Relaxed crystal structures

BiCu3SnS4 (P-42m), relaxed in r2SCAN+rVV10:
{"group": "P-42m", "cell": {"a": 5.606, "c": 6.28}, "sites": [["Bi", "1a", 0, 0, 0], ["Cu", "1c", 0, 0, 0.5], ["Cu", "2f", 0.5, 0, 0.5], ["Sn", "1d", 0.5, 0.5, 0], ["S", "4n", 0.2528, 0.2528, 0.3059]]}

BiCu3SnS4 (P3m1), relaxed in r2SCAN+rVV10:
{"group": "P3m1", "cell": {"a": 3.967, "c": 12.878}, "sites": [["S", "1a", 0, 0, 0], ["Bi", "1b", "1/3", "2/3", 0.117], ["S", "1c", "2/3", "1/3", 0.2596], ["Sn", "1a", 0, 0, 0.397], ["S", "1b", "1/3", "2/3", 0.5318], ["Cu", "1c", "2/3", "1/3", 0.5966], ["Cu", "1b", "1/3", "2/3", 0.7148], ["S", "1c", "2/3", "1/3", 0.7758], ["Cu", "1a", 0, 0, 0.8224]]}

BiCu3SnS4 (Cm), relaxed in r2SCAN+rVV10:
{"group": "Cm", "cell": {"a": 10.712, "b": 7.55, "c": 36.98, "beta": 89.35}, "sites": [["Sn", "2a", 0, 0, 0], ["Cu", "2a", 0.4577, 0, 0.0115], ["S", "4b", 0.8539, 0.2507, 0.0015], ["Cu", "4b", 0.236, 0.2508, 0.0528], ["S", "2a", 0.1192, 0, 0.0558], ["S", "2a", 0.6168, 0, 0.0503], ["Sn", "2a", 0.4837, 0, 0.1043], ["Cu", "2a", -0.0162, 0, 0.1032], ["S", "4b", 0.8526, 0.2365, 0.1039], ["Cu", "4b", 0.2316, 0.2493, 0.1546], ["S", "2a", 0.1133, 0, 0.1518], ["S", "2a", 0.6143, 0, 0.1577], ["Sn", "2a", -0.0208, 0, 0.2054], ["Cu", "2a", 0.4795, 0, 0.2056], ["S", "4b", 0.848, 0.2639, 0.2056], ["Cu", "4b", 0.2274, 0.25, 0.2563], ["S", "2a", 0.1093, 0, 0.259], ["S", "2a", 0.6097, 0, 0.2536], ["Sn", "2a", 0.4753, 0, 0.3072], ["Cu", "2a", -0.0245, 0, 0.3071], ["S", "4b", 0.8441, 0.2363, 0.3071], ["Cu", "4b", 0.2234, 0.25, 0.3579], ["S", "2a", 0.1057, 0, 0.3552], ["S", "2a", 0.6055, 0, 0.3607], ["Sn", "2a", -0.0286, 0, 0.4087], ["Cu", "2a", 0.4713, 0, 0.4087], ["S", "4b", 0.8401, 0.2637, 0.4087], ["Cu", "4b", 0.2193, 0.2501, 0.4595], ["S", "2a", 0.1014, 0, 0.4624], ["S", "2a", 0.6016, 0, 0.4567], ["Sn", "2a", 0.467, 0, 0.5102], ["Cu", "2a", -0.0323, 0, 0.5105], ["S", "4b", 0.836, 0.236, 0.5102], ["Cu", "4b", 0.2155, 0.2505, 0.5611], ["S", "2a", 0.0979, 0, 0.5585], ["S", "2a", 0.5972, 0, 0.5637], ["Sn", "2a", -0.0358, 0, 0.6123], ["Cu", "2a", 0.4635, 0, 0.6119], ["S", "4b", 0.8325, 0.2634, 0.6118], ["Cu", "4b", 0.2124, 0.2498, 0.6628], ["S", "2a", 0.0942, 0, 0.666], ["S", "2a", 0.5953, 0, 0.6594], ["Sn", "2a", 0.4611, 0, 0.7129], ["Cu", "2a", -0.0369, 0, 0.7153], ["S", "4b", 0.8319, 0.2354, 0.7133], ["Cu", "4b", 0.1888, 0.2513, 0.7566], ["S", "2a", 0.087, 0, 0.7642], ["S", "2a", 0.5839, 0, 0.7677], ["Bi", "2a", 0.0092, 0, 0.8314], ["Bi", "2a", 0.5788, 0, 0.852], ["Bi", "4b", 0.7967, 0.2746, 0.8332], ["Bi", "2a", 0.1016, 0, 0.9244], ["Bi", "2a", 0.5347, 0, 0.9339], ["Bi", "4b", 0.3188, 0.2698, 0.9168]]}

BiCu3SnS4 (P1), relaxed in r2SCAN+rVV10:
{"group": "P1", "cell": {"a": 6.492, "b": 6.277, "c": 36.804, "alpha": 90.29, "beta": 90.32, "gamma": 89.84}, "sites": [["Sn", "1a", 0.833, 0, 0], ["Cu", "1a", 0.1285, 0.5347, 0.0111], ["S", "1a", 0.8217, 0.3897, 0.001], ["S", "1a", 0.1907, 0.8761, 0.0009], ["Cu", "1a", 0.3362, 0.0082, 0.0526], ["Cu", "1a", 0.6658, 0.5094, 0.0522], ["S", "1a", 0.3415, 0.369, 0.05], ["S", "1a", 0.6591, 0.8683, 0.0541], ["Cu", "1a", 0.8346, 0.0112, 0.1022], ["Sn", "1a", 0.1657, 0.5076, 0.1036], ["S", "1a", 0.8146, 0.3702, 0.1029], ["S", "1a", 0.1671, 0.897, 0.103], ["Cu", "1a", 0.3393, 0.0102, 0.1534], ["Cu", "1a", 0.6705, 0.5113, 0.1538], ["S", "1a", 0.3479, 0.3705, 0.1565], ["S", "1a", 0.6629, 0.8713, 0.1507], ["Sn", "1a", 0.8423, 0.0106, 0.2041], ["Cu", "1a", 0.1746, 0.5143, 0.2045], ["S", "1a", 0.8424, 0.4, 0.2043], ["S", "1a", 0.194, 0.8729, 0.2044], ["Cu", "1a", 0.3418, 0.0134, 0.2553], ["Cu", "1a", 0.6738, 0.5134, 0.2548], ["S", "1a", 0.3507, 0.3738, 0.2526], ["S", "1a", 0.6659, 0.8741, 0.2574], ["Cu", "1a", 0.8405, 0.0169, 0.3057], ["Sn", "1a", 0.1735, 0.5137, 0.3058], ["S", "1a", 0.8225, 0.3761, 0.3057], ["S", "1a", 0.1734, 0.9033, 0.3057], ["Cu", "1a", 0.3448, 0.0161, 0.3562], ["Cu", "1a", 0.6769, 0.5161, 0.3567], ["S", "1a", 0.3539, 0.3768, 0.359], ["S", "1a", 0.6687, 0.8768, 0.3538], ["Sn", "1a", 0.8482, 0.0162, 0.4072], ["Cu", "1a", 0.1811, 0.5195, 0.4071], ["S", "1a", 0.8488, 0.4059, 0.4071], ["S", "1a", 0.1998, 0.8786, 0.4072], ["Cu", "1a", 0.3481, 0.0189, 0.4581], ["Cu", "1a", 0.6801, 0.5192, 0.4576], ["S", "1a", 0.3571, 0.3794, 0.4552], ["S", "1a", 0.6722, 0.8799, 0.4605], ["Cu", "1a", 0.8473, 0.0228, 0.5087], ["Sn", "1a", 0.18, 0.5196, 0.5084], ["S", "1a", 0.829, 0.3819, 0.5085], ["S", "1a", 0.1803, 0.9091, 0.5086], ["Cu", "1a", 0.3521, 0.0226, 0.5591], ["Cu", "1a", 0.6837, 0.522, 0.5594], ["S", "1a", 0.3607, 0.3829, 0.5616], ["S", "1a", 0.6761, 0.8827, 0.5569], ["Sn", "1a", 0.8565, 0.0219, 0.6102], ["Cu", "1a", 0.1875, 0.5256, 0.6097], ["S", "1a", 0.8555, 0.4113, 0.6099], ["S", "1a", 0.2082, 0.8842, 0.61], ["Cu", "1a", 0.3583, 0.0233, 0.661], ["Cu", "1a", 0.6877, 0.5234, 0.6605], ["S", "1a", 0.3653, 0.3828, 0.6572], ["S", "1a", 0.6829, 0.8844, 0.6637], ["Cu", "1a", 0.8597, 0.024, 0.7121], ["Sn", "1a", 0.1869, 0.5212, 0.7103], ["S", "1a", 0.8381, 0.3828, 0.7112], ["S", "1a", 0.1917, 0.9098, 0.7117], ["Cu", "1a", 0.4073, 0.0432, 0.7531], ["Cu", "1a", 0.6561, 0.5442, 0.7543], ["S", "1a", 0.3537, 0.3877, 0.7648], ["S", "1a", 0.7094, 0.8886, 0.7622], ["Bi", "1a", 0.814, 0.9578, 0.8306], ["Bi", "1a", 0.7733, 0.4389, 0.8317], ["Bi", "1a", 0.3088, 0.4339, 0.8508], ["Bi", "1a", 0.2801, 0.9251, 0.8286], ["Bi", "1a", 0.256, 0.9351, 0.9142], ["Bi", "1a", 0.2739, 0.4182, 0.9349], ["Bi", "1a", 0.8111, 0.4149, 0.9155], ["Bi", "1a", 0.7271, 0.9046, 0.9233]]}

BiCu3SnS4 (P1), relaxed in r2SCAN+rVV10:
{"group": "P1", "cell": {"a": 5.325, "b": 5.271, "c": 54.032, "alpha": 91.32, "beta": 89.9, "gamma": 89.8}, "sites": [["Cu", "1a", 0, 0.5, 0], ["Cu", "1a", 0.5859, -0.092, -0.0014], ["S", "1a", 0.7931, 0.2073, 0.0206], ["S", "1a", 0.2822, 0.7286, 0.0209], ["Sn", "1a", 0.5272, 0.4631, 0.0485], ["Cu", "1a", 0.0312, -0.03, 0.0466], ["S", "1a", 0.2623, 0.2053, 0.0739], ["S", "1a", 0.7953, 0.7394, 0.0732], ["Cu", "1a", 0.0277, 0.4806, 0.0973], ["Cu", "1a", 0.5309, -0.0226, 0.0974], ["S", "1a", 0.2923, 0.7197, 0.1209], ["S", "1a", 0.765, 0.2483, 0.1209], ["Sn", "1a", 0.0287, -0.0093, 0.1472], ["Cu", "1a", 0.5285, 0.4906, 0.1472], ["S", "1a", 0.2919, 0.2611, 0.1734], ["S", "1a", 0.7644, 0.7324, 0.1733], ["Cu", "1a", 0.0274, 0.5022, 0.197], ["Cu", "1a", 0.5275, 0.0021, 0.197], ["S", "1a", 0.7908, 0.2436, 0.2205], ["S", "1a", 0.2636, 0.7718, 0.2205], ["Sn", "1a", 0.5266, 0.5138, 0.2468], ["Cu", "1a", 0.0266, 0.0138, 0.2468], ["S", "1a", 0.2625, 0.2558, 0.273], ["S", "1a", 0.7898, 0.7841, 0.273], ["Cu", "1a", 0.0258, 0.5256, 0.2967], ["Cu", "1a", 0.5258, 0.0256, 0.2967], ["S", "1a", 0.2889, 0.767, 0.3202], ["S", "1a", 0.7618, 0.2952, 0.3202], ["Sn", "1a", 0.0249, 0.0373, 0.3465], ["Cu", "1a", 0.5249, 0.5373, 0.3465], ["S", "1a", 0.2881, 0.3077, 0.3727], ["S", "1a", 0.7608, 0.7793, 0.3727], ["Cu", "1a", 0.024, 0.549, 0.3964], ["Cu", "1a", 0.524, 0.049, 0.3964], ["S", "1a", 0.7872, 0.2904, 0.4199], ["S", "1a", 0.26, 0.8187, 0.4199], ["Sn", "1a", 0.5231, 0.5607, 0.4462], ["Cu", "1a", 0.0231, 0.0608, 0.4462], ["S", "1a", 0.2589, 0.3027, 0.4724], ["S", "1a", 0.7862, 0.8311, 0.4724], ["Cu", "1a", 0.0221, 0.5725, 0.496], ["Cu", "1a", 0.5222, 0.0725, 0.4961], ["S", "1a", 0.2853, 0.8139, 0.5196], ["S", "1a", 0.7582, 0.3421, 0.5196], ["Sn", "1a", 0.0213, 0.0843, 0.5459], ["Cu", "1a", 0.5213, 0.5843, 0.5459], ["S", "1a", 0.2845, 0.3546, 0.5721], ["S", "1a", 0.7572, 0.8262, 0.5721], ["Cu", "1a", 0.0202, 0.5957, 0.5958], ["Cu", "1a", 0.5205, 0.0961, 0.5957], ["S", "1a", 0.7838, 0.3371, 0.6193], ["S", "1a", 0.2559, 0.866, 0.6192], ["Sn", "1a", 0.5191, 0.6079, 0.6455], ["Cu", "1a", 0.0193, 0.1071, 0.6456], ["S", "1a", 0.2561, 0.3494, 0.6717], ["S", "1a", 0.7823, 0.8769, 0.6717], ["Cu", "1a", 0.017, 0.6166, 0.6954], ["Cu", "1a", 0.5205, 0.1213, 0.6954], ["S", "1a", 0.2839, 0.8585, 0.7187], ["S", "1a", 0.7539, 0.3897, 0.7196], ["Sn", "1a", 0.023, 0.1283, 0.7445], ["Cu", "1a", 0.5213, 0.6403, 0.746], ["S", "1a", 0.2959, 0.3878, 0.7715], ["S", "1a", 0.7367, 0.9039, 0.7724], ["Bi", "1a", -0.0323, 0.5939, 0.802], ["Bi", "1a", 0.3202, 0.9841, 0.8242], ["Bi", "1a", -0.0522, 0.0202, 0.8686], ["Bi", "1a", 0.5854, 0.5871, 0.8569], ["Bi", "1a", 0.266, 0.6978, 0.9044], ["Bi", "1a", 0.5694, 0.1511, 0.9229], ["Bi", "1a", 0.2488, 0.1527, 0.9694], ["Bi", "1a", 0.8445, 0.7494, 0.9588]]}

BiCu3SnS4 (P3), relaxed in r2SCAN+rVV10:
{"group": "P3", "cell": {"a": 7.549, "c": 22.988}, "sites": [["S", "1b", "1/3", "2/3", 0.003], ["S", "3d", 0.8297, 0.6555, 0.0056], ["Sn", "1a", 0, 0, 0.0448], ["Cu", "3d", 0.4938, -0.0083, 0.0365], ["S", "1a", 0, 0, 0.1498], ["S", "3d", 0.4906, 0.5106, 0.1363], ["Sn", "1c", "2/3", "1/3", 0.1703], ["Cu", "3d", 0.1693, 0.3374, 0.1735], ["S", "1c", "2/3", "1/3", 0.2766], ["S", "3d", 0.1587, 0.3174, 0.2722], ["Sn", "1b", "1/3", "2/3", 0.3079], ["Cu", "3d", 0.8326, 0.6652, 0.3062], ["S", "1b", "1/3", "2/3", 0.4134], ["S", "3d", 0.825, 0.6491, 0.405], ["Sn", "1a", 0, 0, 0.4405], ["Cu", "3d", 0.5001, 0.0011, 0.4406], ["S", "1a", 0, 0, 0.5465], ["S", "3d", 0.4938, 0.511, 0.5393], ["Sn", "1c", "2/3", "1/3", 0.574], ["Cu", "3d", 0.1693, 0.3344, 0.5743], ["S", "1c", "2/3", "1/3", 0.6821], ["S", "3d", 0.1768, 0.3271, 0.6728], ["Sn", "1b", "1/3", "2/3", 0.7238], ["Cu", "3d", 0.821, 0.6706, 0.6953], ["Bi", "3d", 0.3422, 0.0279, 0.8152], ["Bi", "1a", 0, 0, 0.8906], ["Bi", "1b", "1/3", "2/3", 0.8853], ["Bi", "1c", "2/3", "1/3", 0.8958]]}

BiCu3SnS4 (Pm), relaxed in r2SCAN+rVV10:
{"group": "Pm", "cell": {"a": 5.335, "b": 3.817, "c": 73.218, "beta": 87.92}, "sites": [["Cu", "1a", 0.96, 0, 0.004], ["S", "1b", 0.7674, 0.5, -0.0014], ["Cu", "1b", 0.5017, 0.5, 0.0232], ["S", "1a", 0.2693, 0, 0.0235], ["Sn", "1a", 0.014, 0, 0.0516], ["S", "1b", 0.7114, 0.5, 0.0505], ["Cu", "1b", 0.48, 0.5, 0.0783], ["S", "1a", 0.2477, 0, 0.079], ["Cu", "1a", -0.0551, 0, 0.1026], ["S", "1b", 0.7223, 0.5, 0.1025], ["Cu", "1b", 0.4518, 0.5, 0.1264], ["S", "1a", 0.2196, 0, 0.1264], ["Sn", "1a", -0.0397, 0, 0.1541], ["S", "1b", 0.6575, 0.5, 0.154], ["Cu", "1b", 0.4248, 0.5, 0.1815], ["S", "1a", 0.1914, 0, 0.1818], ["Cu", "1a", -0.1078, 0, 0.2055], ["S", "1b", 0.6701, 0.5, 0.2055], ["Cu", "1b", 0.4008, 0.5, 0.2295], ["S", "1a", 0.1677, 0, 0.2292], ["Sn", "1a", -0.0909, 0, 0.257], ["S", "1b", 0.6061, 0.5, 0.257], ["Cu", "1b", 0.3732, 0.5, 0.2845], ["S", "1a", 0.1407, 0, 0.2847], ["Cu", "1a", -0.1574, 0, 0.3085], ["S", "1b", 0.62, 0.5, 0.3084], ["Cu", "1b", 0.3528, 0.5, 0.3325], ["S", "1a", 0.1207, 0, 0.3321], ["Sn", "1a", -0.1389, 0, 0.3597], ["S", "1b", 0.5584, 0.5, 0.3602], ["Cu", "1b", 0.3183, 0.5, 0.387], ["S", "1a", 0.0871, 0, 0.3877], ["Cu", "1a", -0.194, 0, 0.4118], ["S", "1b", 0.5756, 0.5, 0.411], ["Sn", "1b", 0.3218, 0.5, 0.439], ["S", "1a", 0.0195, 0, 0.4386], ["Cu", "1a", -0.2135, 0, 0.4662], ["S", "1b", 0.5541, 0.5, 0.4666], ["Cu", "1b", 0.2526, 0.5, 0.4902], ["S", "1a", 0.0298, 0, 0.4903], ["Cu", "1a", -0.2408, 0, 0.5142], ["S", "1b", 0.527, 0.5, 0.514], ["Sn", "1b", 0.2679, 0.5, 0.5417], ["S", "1a", -0.0351, 0, 0.5417], ["Cu", "1a", -0.2677, 0, 0.5692], ["S", "1b", 0.4989, 0.5, 0.5695], ["Cu", "1b", 0.1998, 0.5, 0.5932], ["S", "1a", -0.0223, 0, 0.5932], ["Cu", "1a", -0.2915, 0, 0.6172], ["S", "1b", 0.4755, 0.5, 0.6169], ["Sn", "1b", 0.2167, 0.5, 0.6446], ["S", "1a", -0.0861, 0, 0.6447], ["Cu", "1a", -0.3194, 0, 0.6723], ["S", "1b", 0.4484, 0.5, 0.6723], ["Cu", "1b", 0.15, 0.5, 0.6961], ["S", "1a", -0.0727, 0, 0.6962], ["Cu", "1a", -0.3391, 0, 0.7204], ["S", "1b", 0.4292, 0.5, 0.7197], ["Sn", "1b", 0.168, 0.5, 0.7471], ["S", "1a", -0.1356, 0, 0.7482], ["Cu", "1a", -0.3726, 0, 0.7755], ["S", "1b", 0.3952, 0.5, 0.7752], ["Cu", "1b", 0.0664, 0.5, 0.7947], ["S", "1a", -0.1317, 0, 0.8001], ["Bi", "1b", 0.2617, -0.5, 0.8322], ["Bi", "1a", 0.7157, 0, 0.835], ["Bi", "1a", -0.214, 0, 0.8813], ["Bi", "1b", 0.2668, 0.5, 0.8737], ["Bi", "1a", 0.2409, 0, 0.9251], ["Bi", "1b", 0.7681, 0.5, 0.9174], ["Bi", "1a", 0.1934, 0, 0.9666], ["Bi", "1b", 0.6501, 0.5, 0.9637]]}

Cu3SnS4 (Pmm2), relaxed in r2SCAN+rVV10:
{"group": "Pmm2", "cell": {"a": 3.78, "b": 7.578, "c": 5.319}, "sites": [["Sn", "1a", 0, 0, 0], ["S", "1c", 0.5, 0, 0.6937], ["Cu", "2h", 0.5, 0.2662, 0.4776], ["S", "2g", 0, 0.27, 0.2409], ["Cu", "1b", 0, 0.5, 0.9559], ["S", "1d", 0.5, 0.5, 0.7307]]}

BiCu3SnS4 (P1), relaxed in r2SCAN+rVV10:
{"group": "P1", "cell": {"a": 6.587, "b": 5.361, "c": 46.521, "alpha": 89.29, "beta": 92.94, "gamma": 65.82}, "sites": [["S", "1a", 0.105, 0.212, 0.9603], ["Cu", "1a", 0.3953, 0.2499, 0.9823], ["S", "1a", 0.7097, 0.88, 0.983], ["Sn", "1a", 0.0161, -0.0141, 0.0012], ["S", "1a", 0.3502, 0.5723, 0.0129], ["Cu", "1a", 0.64, 0.6891, 0.024], ["S", "1a", 0.936, 0.2994, 0.04], ["Cu", "1a", 0.2491, 0.3724, 0.0502], ["S", "1a", 0.5605, -0.0177, 0.0609], ["Cu", "1a", 0.8601, 0.065, 0.0762], ["S", "1a", 0.1501, 0.6573, 0.0878], ["Sn", "1a", 0.4721, 0.7558, 0.1011], ["S", "1a", 0.7935, 0.3326, 0.1151], ["Cu", "1a", 0.0827, 0.4484, 0.1266], ["S", "1a", 0.3829, 0.0602, 0.1416], ["Cu", "1a", 0.6921, 0.139, 0.1522], ["S", "1a", 1.0019, 0.7482, 0.1629], ["Cu", "1a", 0.3025, 0.8316, 0.1776], ["S", "1a", 0.5914, 0.4238, 0.1897], ["Sn", "1a", 0.9127, 0.5235, 0.2032], ["S", "1a", 0.2349, 0.0991, 0.2166], ["Cu", "1a", 0.5231, 0.2158, 0.2286], ["S", "1a", 0.8242, 0.8285, 0.2435], ["Cu", "1a", 0.1334, -0.0923, 0.2541], ["S", "1a", 0.4433, 0.5168, 0.2647], ["Cu", "1a", 0.7435, 0.6006, 0.2796], ["S", "1a", 1.0327, 0.1926, 0.2915], ["Sn", "1a", 0.3538, 0.2925, 0.305], ["S", "1a", 0.6759, 0.8683, 0.3185], ["Cu", "1a", 0.9643, -0.0151, 0.3304], ["S", "1a", 0.2653, 0.5972, 0.3453], ["Cu", "1a", 0.5744, 0.6763, 0.3559], ["S", "1a", 0.8844, 0.2855, 0.3666], ["Cu", "1a", 0.1848, 0.3691, 0.3814], ["S", "1a", 0.4739, -0.0388, 0.3934], ["Sn", "1a", 0.7952, 0.0608, 0.4069], ["S", "1a", 1.1172, 0.6366, 0.4204], ["Cu", "1a", 0.4058, 0.753, 0.4323], ["S", "1a", 0.7065, 0.3654, 0.4472], ["Cu", "1a", 1.0157, 0.4447, 0.4578], ["S", "1a", 0.3256, 0.0536, 0.4685], ["Cu", "1a", 0.6262, 0.1366, 0.4833], ["S", "1a", 0.915, 0.7288, 0.4953], ["Sn", "1a", 0.2364, -0.1713, 0.5087], ["S", "1a", 0.5585, 0.4043, 0.5222], ["Cu", "1a", 0.8467, 0.5207, 0.5342], ["S", "1a", 1.1481, 0.1331, 0.549], ["Cu", "1a", 0.4571, 0.2123, 0.5596], ["S", "1a", 0.767, -0.1784, 0.5704], ["Cu", "1a", 1.0667, -0.0941, 0.5852], ["S", "1a", 0.357, 0.4984, 0.5969], ["Sn", "1a", 0.6776, 0.5978, 0.6107], ["S", "1a", 0.9996, 0.1736, 0.6241], ["Cu", "1a", 0.2898, 0.2871, 0.6356], ["S", "1a", 0.5901, -0.0979, 0.6512], ["Cu", "1a", 0.8999, -0.0182, 0.6618], ["S", "1a", 1.2124, 0.5904, 0.6716], ["Cu", "1a", 0.5089, 0.6759, 0.6875], ["S", "1a", 0.8016, 0.271, 0.6994], ["Sn", "1a", 1.1309, 0.3592, 0.7111], ["S", "1a", 0.4377, -0.0683, 0.7281], ["Cu", "1a", 0.7482, 0.0019, 0.7316], ["S", "1a", 1.0513, 0.6643, 0.7523], ["Cu", "1a", 0.3129, -0.1752, 0.769], ["Bi", "1a", 0.6491, 0.2961, 0.7821], ["Bi", "1a", 0.3904, 0.7076, 0.8274], ["Bi", "1a", 0.764, 0.8974, 0.8354], ["Bi", "1a", 0.092, 0.3103, 0.7983], ["Bi", "1a", 0.2086, 0.8133, 0.9226], ["Bi", "1a", 0.5538, 0.2524, 0.8868], ["Bi", "1a", 0.0834, 0.2721, 0.875], ["Bi", "1a", 0.7909, 0.704, 0.9218]]}

BiCu3SnS4 (Cm), relaxed in r2SCAN+rVV10:
{"group": "Cm", "cell": {"a": 8.139, "b": 7.775, "c": 7.618, "beta": 119.87}, "sites": [["Bi", "2a", 0, 0, 0], ["Cu", "2a", 0.3501, 0, 0.0007], ["Cu", "4b", 0.1186, 0.2514, 0.4945], ["Sn", "2a", 0.4189, 0, 0.6318], ["S", "2a", 0.0095, 0, 0.3428], ["S", "2a", 0.5211, 0, 0.3345], ["S", "4b", 0.2551, 0.2496, 0.8333]]}

BiCu3SnS4 (Pm), relaxed in r2SCAN+rVV10:
{"group": "Pm", "cell": {"a": 6.286, "b": 7.488, "c": 31.689, "beta": 90.57}, "sites": [["Cu", "2c", 0.52, 0.2499, 0.01], ["S", "2c", 0.8668, 0.2571, 0.9964], ["Sn", "1a", -0.0124, 0, 0.0373], ["S", "1a", 0.3783, 0, 0.0383], ["Cu", "1b", -0.0112, 0.5, 0.0336], ["S", "1b", 0.3536, 0.5, 0.0322], ["Cu", "1a", 0.5006, 0, 0.106], ["S", "1a", 0.8584, 0, 0.109], ["Sn", "1b", 0.496, 0.5, 0.1048], ["S", "1b", 0.8841, 0.5, 0.1022], ["Cu", "2c", -0.0015, 0.2539, 0.1378], ["S", "2c", 0.3585, 0.2377, 0.1405], ["Cu", "2c", 0.5033, 0.2492, 0.2066], ["S", "2c", 0.8636, 0.263, 0.2044], ["Sn", "1a", 0.0038, 0, 0.2405], ["S", "1a", 0.3931, 0, 0.2408], ["Cu", "1b", 0.007, 0.5, 0.2398], ["S", "1b", 0.3661, 0.5, 0.2363], ["Cu", "1a", 0.511, 0, 0.3088], ["S", "1a", 0.8702, 0, 0.3125], ["Sn", "1b", 0.508, 0.5, 0.3081], ["S", "1b", 0.8972, 0.5, 0.3079], ["Cu", "2c", 0.01, 0.2509, 0.3424], ["S", "2c", 0.3708, 0.2371, 0.3441], ["Cu", "2c", 0.5136, 0.2485, 0.4103], ["S", "2c", 0.8742, 0.2624, 0.4086], ["Sn", "1a", 0.0147, 0, 0.4449], ["S", "1a", 0.4042, 0, 0.445], ["Cu", "1b", 0.0181, 0.5, 0.4438], ["S", "1b", 0.3768, 0.5, 0.4399], ["Cu", "1a", 0.5212, 0, 0.5131], ["S", "1a", 0.8808, 0, 0.5168], ["Sn", "1b", 0.5182, 0.5, 0.5118], ["S", "1b", 0.9072, 0.5, 0.5118], ["Cu", "2c", 0.0206, 0.2518, 0.5465], ["S", "2c", 0.3813, 0.2378, 0.5481], ["Cu", "2c", 0.5234, 0.2493, 0.6145], ["S", "2c", 0.8834, 0.2651, 0.6128], ["Sn", "1a", 0.024, 0, 0.6473], ["S", "1a", 0.4125, 0, 0.6485], ["Cu", "1b", 0.026, 0.5, 0.6494], ["S", "1b", 0.3844, 0.5, 0.644], ["Cu", "1a", 0.5266, 0, 0.7165], ["S", "1a", 0.8876, 0, 0.7197], ["Sn", "1b", 0.5249, 0.5, 0.7157], ["S", "1b", 0.9132, 0.5, 0.718], ["Cu", "2c", 0.0589, 0.2471, 0.74], ["S", "2c", 0.4031, 0.2389, 0.7537], ["Bi", "2c", 0.9309, 0.2326, 0.8292], ["Bi", "2c", 0.446, 0.2233, 0.8504], ["Bi", "1a", 0.9466, 0, 0.9123], ["Bi", "1a", 0.4318, 0, 0.9365], ["Bi", "1b", 0.9496, 0.5, 0.9028], ["Bi", "1b", 0.4395, 0.5, 0.9262]]}

Cu3SnS4 (Pmn21), relaxed in r2SCAN+rVV10:
{"group": "Pmn2_1", "cell": {"a": 7.482, "b": 6.486, "c": 6.249}, "sites": [["Sn", "2a", 0, 0.8356, 0], ["Cu", "2a", 0, 0.1687, 0.5031], ["Cu", "4b", 0.251, 0.3337, 0.0011], ["S", "2a", 0, 0.8356, 0.3908], ["S", "2a", 0, 0.1874, 0.8634], ["S", "4b", 0.2372, 0.3423, 0.3628]]}

BiCu3SnS4 (Pbca), relaxed in r2SCAN+rVV10:
{"group": "Pbca", "cell": {"a": 8.092, "b": 13.639, "c": 12.753}, "sites": [["Bi", "8c", 0.1645, 0.2219, 0.1508], ["Cu", "8c", 0.0688, 0.6528, 0.5721], ["Cu", "8c", 0.1929, 0.098, 0.4339], ["Cu", "8c", 0.2066, 0.5923, 0.9315], ["Sn", "8c", 0.0335, 0.0032, 0.6768], ["S", "8c", 0.0211, 0.6948, 0.0091], ["S", "8c", 0.1267, 0.1401, 0.7981], ["S", "8c", 0.134, 0.633, 0.3], ["S", "8c", 0.1977, 0.5051, 0.5685]]}
